Relaxed structures from a DFT study of COS adsorbed on amorphous HfO2 with 6.7 OH per nm²

They can include metastable forms and reference structures, such as a clean host or a free molecule. Learned potentials proposed many of the starting structures, and made any amorphous part.

A slab (CH14Hf28O64S), relaxed in r2SCAN+rVV10 with the first 49 atoms held:
108
Lattice="11.0452 0 0 -0.3012 10.8186 0 0 0 30" pbc="T T F"
H 3.936 6.808 5
O 4.146 7.473 5.655
H 0.503 1.544 6.021
H 2.618 3.776 6.006
O 1.034 0.885 6.479
O 1.971 3.436 6.627
H 6.892 8.544 6.691
O 1.544 9.102 6.869
O 9.528 8.735 7.066
Hf 3.057 7.979 7.209
H 4.377 10.627 7.22
O 2.018 6.307 7.3
O 4.565 9.685 7.311
O 6.901 8.257 7.61
Hf -0.088 9.996 7.559
O 10.165 4.413 7.75
Hf 2.333 1.742 7.914
O 4.261 1.958 7.916
Hf 1.026 4.792 7.981
H 6.879 6.044 7.958
O 9.872 0.572 8.287
O 6.962 5.309 8.578
O 7.571 2.533 8.751
Hf 8.725 8.243 8.782
O 1.72 0.124 8.932
Hf 5.617 9.168 9.042
O 1.548 3.061 9.13
Hf 8.717 4.309 9.109
O 3.958 7.954 9.117
Hf 5.618 2.347 9.356
O 9.403 6.454 9.389
O 10.53 9.066 9.431
O 5.564 0.263 9.567
Hf 8.797 1.012 9.78
O 7.66 9.826 9.836
O 0.983 5.385 9.872
O 5.046 4.194 9.951
O 6.887 7.56 9.973
O 9.74 2.813 10.215
Hf 6.206 5.764 10.69
O 1.466 8.172 10.661
Hf 0.733 10.249 10.7
Hf -0.152 6.857 10.828
Hf 0.517 3.438 10.92
O 7.726 4.499 10.956
O 4.279 2.079 11.061
O 6.846 1.814 11.203
Hf 3.387 7.977 11.179
O 5.192 9.052 11.168
O 9.968 0.161 11.251
O 0.984 1.481 11.341
O 4.172 6.113 11.328
O 2.796 10.174 11.548
Hf 5.163 0.301 11.637
O 10.299 5.036 11.595
Hf 4.024 4.004 11.765
O 9.404 8.09 11.795
Hf 7.38 8.703 11.754
O 2.085 3.873 12.164
O 6.733 6.887 12.47
O 6.69 10.461 12.514
Hf 7.481 3.125 12.603
O 5.772 4.247 12.603
O 0.45 9.9 12.727
O 0.393 6.868 12.918
Hf 10.788 1.06 12.984
O 8.856 1.718 13.227
O -0.075 3.152 13.241
O 3.019 8.108 13.243
O 4.419 0.161 13.525
Hf 10.229 5.151 13.58
O 8.286 4.691 13.797
Hf 10.155 8.592 13.752
O 7.942 8.76 13.848
Hf 2.245 10.082 13.755
H 5.798 4.863 13.914
O 3.202 5.202 14.013
O 1.571 1.225 14.07
O 6.561 1.877 14.1
Hf 7.922 0.147 14.172
Hf 1.862 3.324 14.162
O 3.905 2.863 14.296
Hf 7.422 6.69 14.378
Hf 1.93 6.802 14.376
O 9.635 10.516 14.382
O 9.462 6.832 14.623
O 0.748 5.048 14.825
O 5.884 5.299 14.838
O 0.992 8.617 14.861
Hf 4.925 1.318 15.082
O 3.106 10.675 15.706
O 6.191 10.662 15.681
Hf 4.191 4.666 15.792
H 6.089 9.729 15.946
O 6.651 7.617 15.975
O 8.677 1.789 16.196
O 2.351 3.586 16.25
O 2.967 6.449 16.171
H 2.496 10.728 16.447
H 6.055 7.11 16.548
O 5.052 2.793 16.614
C 8.637 2.87 16.618
H 1.683 4.172 16.624
H 3.173 6.914 16.985
S 8.623 4.307 17.208
H 5.26 2.78 17.549
O 4.924 5.508 17.489
H 5.69 5.153 17.944

A slab (CH14Hf28O64S), relaxed in r2SCAN+rVV10 with the first 49 atoms held:
108
Lattice="11.0452 0 0 -0.3012 10.8186 0 0 0 30" pbc="T T F"
H 3.936 6.808 5
O 4.146 7.473 5.655
H 0.503 1.544 6.021
H 2.618 3.776 6.006
O 1.034 0.885 6.479
O 1.971 3.436 6.627
H 6.892 8.544 6.691
O 1.544 9.102 6.869
O 9.528 8.735 7.066
Hf 3.057 7.979 7.209
H 4.377 10.627 7.22
O 2.018 6.307 7.3
O 4.565 9.685 7.311
O 6.901 8.257 7.61
Hf -0.088 9.996 7.559
O 10.165 4.413 7.75
Hf 2.333 1.742 7.914
O 4.261 1.958 7.916
Hf 1.026 4.792 7.981
H 6.879 6.044 7.958
O 9.872 0.572 8.287
O 6.962 5.309 8.578
O 7.571 2.533 8.751
Hf 8.725 8.243 8.782
O 1.72 0.124 8.932
Hf 5.617 9.168 9.042
O 1.548 3.061 9.13
Hf 8.717 4.309 9.109
O 3.958 7.954 9.117
Hf 5.618 2.347 9.356
O 9.403 6.454 9.389
O 10.53 9.066 9.431
O 5.564 0.263 9.567
Hf 8.797 1.012 9.78
O 7.66 9.826 9.836
O 0.983 5.385 9.872
O 5.046 4.194 9.951
O 6.887 7.56 9.973
O 9.74 2.813 10.215
Hf 6.206 5.764 10.69
O 1.466 8.172 10.661
Hf 0.733 10.249 10.7
Hf -0.152 6.857 10.828
Hf 0.517 3.438 10.92
O 7.726 4.499 10.956
O 4.279 2.079 11.061
O 6.846 1.814 11.203
Hf 3.387 7.977 11.179
O 5.192 9.052 11.168
O 9.972 0.158 11.25
O 0.988 1.479 11.338
O 4.174 6.114 11.329
Hf 5.155 0.299 11.634
O 10.296 5.039 11.593
O 2.799 10.177 11.552
Hf 7.383 8.699 11.749
Hf 4.026 4.002 11.767
O 9.407 8.093 11.791
O 2.088 3.876 12.16
O 6.741 6.885 12.471
O 6.686 10.458 12.499
Hf 7.484 3.128 12.605
O 5.775 4.248 12.601
O 0.452 9.905 12.73
O 0.39 6.873 12.92
Hf 10.792 1.063 12.98
O 8.858 1.713 13.215
O -0.071 3.154 13.221
O 3.017 8.111 13.244
O 4.43 0.163 13.531
Hf 10.226 5.152 13.579
O 8.287 4.685 13.816
Hf 10.157 8.595 13.753
O 7.949 8.768 13.838
Hf 2.25 10.086 13.761
H 5.791 4.875 13.909
O 3.198 5.206 14.014
Hf 7.918 0.141 14.148
O 1.569 1.227 14.076
O 6.577 1.881 14.108
Hf 1.862 3.327 14.161
O 3.906 2.864 14.287
Hf 7.417 6.697 14.385
Hf 1.927 6.803 14.378
O 9.635 10.527 14.396
O 9.459 6.836 14.62
O 0.744 5.047 14.821
O 5.874 5.315 14.83
O 0.993 8.623 14.862
Hf 4.933 1.332 15.085
O 3.118 10.683 15.708
O 6.233 10.696 15.7
Hf 4.188 4.681 15.797
O 6.617 7.665 15.941
H 6.136 9.764 15.976
O 2.354 3.585 16.244
O 2.947 6.451 16.178
S 9.526 2.229 16.486
H 6.033 7.16 16.527
H 2.52 10.73 16.459
O 5.046 2.81 16.609
H 1.679 4.156 16.629
C 8.628 3.477 16.754
O 7.974 4.406 16.979
H 3.166 6.924 16.985
H 5.345 2.821 17.519
O 4.935 5.54 17.472
H 5.75 5.239 17.879

A slab (CH14Hf28O64S), relaxed in r2SCAN+rVV10 with the first 49 atoms held:
108
Lattice="11.0452 0 0 -0.3012 10.8186 0 0 0 30" pbc="T T F"
H 3.936 6.808 5
O 4.146 7.473 5.655
H 0.503 1.544 6.021
H 2.618 3.776 6.006
O 1.034 0.885 6.479
O 1.971 3.436 6.627
H 6.892 8.544 6.691
O 1.544 9.102 6.869
O 9.528 8.735 7.066
Hf 3.057 7.979 7.209
H 4.377 10.627 7.22
O 2.018 6.307 7.3
O 4.565 9.685 7.311
O 6.901 8.257 7.61
Hf -0.088 9.996 7.559
O 10.165 4.413 7.75
Hf 2.333 1.742 7.914
O 4.261 1.958 7.916
Hf 1.026 4.792 7.981
H 6.879 6.044 7.958
O 9.872 0.572 8.287
O 6.962 5.309 8.578
O 7.571 2.533 8.751
Hf 8.725 8.243 8.782
O 1.72 0.124 8.932
Hf 5.617 9.168 9.042
O 1.548 3.061 9.13
Hf 8.717 4.309 9.109
O 3.958 7.954 9.117
Hf 5.618 2.347 9.356
O 9.403 6.454 9.389
O 10.53 9.066 9.431
O 5.564 0.263 9.567
Hf 8.797 1.012 9.78
O 7.66 9.826 9.836
O 0.983 5.385 9.872
O 5.046 4.194 9.951
O 6.887 7.56 9.973
O 9.74 2.813 10.215
Hf 6.206 5.764 10.69
O 1.466 8.172 10.661
Hf 0.733 10.249 10.7
Hf -0.152 6.857 10.828
Hf 0.517 3.438 10.92
O 7.726 4.499 10.956
O 4.279 2.079 11.061
O 6.846 1.814 11.203
Hf 3.387 7.977 11.179
O 5.192 9.052 11.168
O 9.943 0.17 11.268
O 0.979 1.479 11.332
O 4.177 6.124 11.345
O 10.284 5.045 11.585
O 2.785 10.171 11.57
Hf 5.165 0.304 11.653
Hf 7.398 8.705 11.739
Hf 4.038 3.982 11.805
O 9.416 8.104 11.783
O 2.081 3.94 12.147
O 6.785 6.872 12.443
O 6.704 10.459 12.487
Hf 7.467 3.133 12.593
O 5.793 4.299 12.614
O 0.437 9.91 12.726
O 0.394 6.871 12.915
Hf 10.77 1.067 12.982
O -0.079 3.16 13.191
O 8.849 1.744 13.301
O 3.103 8.104 13.313
O 4.466 0.044 13.556
Hf 10.219 5.157 13.566
Hf 10.145 8.607 13.746
O 8.264 4.727 13.796
O 7.957 8.766 13.831
Hf 2.224 10.107 13.786
O 1.543 1.235 14.045
O 6.496 1.862 13.962
H 5.774 4.872 13.995
O 3.873 2.841 14.079
Hf 1.853 3.326 14.123
O 3.215 5.235 14.058
Hf 7.905 0.148 14.152
Hf 7.413 6.653 14.341
H 4.57 8.067 14.26
Hf 1.905 6.782 14.392
O 9.618 10.532 14.393
O 9.449 6.837 14.59
O 5.463 7.979 14.714
O 0.735 5.035 14.806
O 1 8.635 14.843
O 5.885 5.294 14.917
Hf 4.882 1.391 15.02
O 3.339 0.027 15.681
O 6.616 0.178 15.803
Hf 4.151 4.719 15.887
C 5.461 8.154 16.079
O 2.368 3.523 16.194
O 2.831 6.433 16.232
H 2.786 0.072 16.466
O 5 2.822 16.532
H 6.29 10.306 16.476
H 1.685 4.041 16.636
S 7.011 7.71 16.732
O 4.494 8.57 16.672
H 3.059 7.073 16.914
H 5.491 2.958 17.347
O 4.869 5.279 17.616
H 5.257 6.079 17.977

A slab (CH14Hf28O64S), relaxed in r2SCAN+rVV10 with the first 49 atoms held:
108
Lattice="11.0452 0 0 -0.3012 10.8186 0 0 0 30" pbc="T T F"
H 3.936 6.808 5
O 4.146 7.473 5.655
H 0.503 1.544 6.021
H 2.618 3.776 6.006
O 1.034 0.885 6.479
O 1.971 3.436 6.627
H 6.892 8.544 6.691
O 1.544 9.102 6.869
O 9.528 8.735 7.066
Hf 3.057 7.979 7.209
H 4.377 10.627 7.22
O 2.018 6.307 7.3
O 4.565 9.685 7.311
O 6.901 8.257 7.61
Hf -0.088 9.996 7.559
O 10.165 4.413 7.75
Hf 2.333 1.742 7.914
O 4.261 1.958 7.916
Hf 1.026 4.792 7.981
H 6.879 6.044 7.958
O 9.872 0.572 8.287
O 6.962 5.309 8.578
O 7.571 2.533 8.751
Hf 8.725 8.243 8.782
O 1.72 0.124 8.932
Hf 5.617 9.168 9.042
O 1.548 3.061 9.13
Hf 8.717 4.309 9.109
O 3.958 7.954 9.117
Hf 5.618 2.347 9.356
O 9.403 6.454 9.389
O 10.53 9.066 9.431
O 5.564 0.263 9.567
Hf 8.797 1.012 9.78
O 7.66 9.826 9.836
O 0.983 5.385 9.872
O 5.046 4.194 9.951
O 6.887 7.56 9.973
O 9.74 2.813 10.215
Hf 6.206 5.764 10.69
O 1.466 8.172 10.661
Hf 0.733 10.249 10.7
Hf -0.152 6.857 10.828
Hf 0.517 3.438 10.92
O 7.726 4.499 10.956
O 4.279 2.079 11.061
O 6.846 1.814 11.203
Hf 3.387 7.977 11.179
O 5.192 9.052 11.168
O 9.948 0.185 11.271
O 4.182 6.121 11.345
O 0.987 1.484 11.351
Hf 5.18 0.309 11.641
O 10.288 5.038 11.591
O 2.778 10.184 11.552
Hf 4.039 3.973 11.813
O 9.403 8.104 11.804
Hf 7.39 8.699 11.751
O 2.077 3.965 12.152
O 6.777 6.872 12.459
O 6.713 10.458 12.499
Hf 7.476 3.142 12.586
O 5.802 4.308 12.609
O 0.428 9.908 12.724
O 0.388 6.866 12.916
Hf 10.783 1.066 12.998
O -0.063 3.154 13.212
O 2.997 8.114 13.24
O 8.853 1.747 13.313
O 4.457 0.079 13.523
Hf 10.246 5.152 13.576
Hf 2.238 10.082 13.737
O 8.283 4.723 13.805
Hf 10.153 8.605 13.766
O 6.489 1.872 13.944
H 5.734 4.954 13.948
O 7.916 8.741 13.883
O 3.874 2.833 14.003
O 1.57 1.217 14.085
Hf 1.873 3.334 14.131
O 3.214 5.245 14.087
Hf 7.898 0.157 14.168
Hf 7.46 6.64 14.335
Hf 1.917 6.806 14.379
O 9.605 10.523 14.391
O 9.478 6.829 14.61
O 0.753 5.038 14.822
O 5.851 5.4 14.862
O 0.976 8.637 14.854
Hf 4.887 1.413 14.987
O 5.299 8.357 15.306
H 4.563 8.979 15.485
O 3.23 10.578 15.672
O 6.619 0.25 15.819
Hf 4.176 4.805 15.905
O 2.43 3.543 16.194
O 2.908 6.563 16.216
O 6.998 7.394 16.271
O 5.043 2.894 16.465
C 5.964 8.099 16.452
H 2.765 10.5 16.511
H 6.197 10.45 16.564
H 1.725 4.008 16.66
H 3.015 7.108 17.001
H 5.562 2.974 17.27
O 4.882 5.354 17.633
S 5.416 8.717 17.917
H 5.076 6.166 18.11
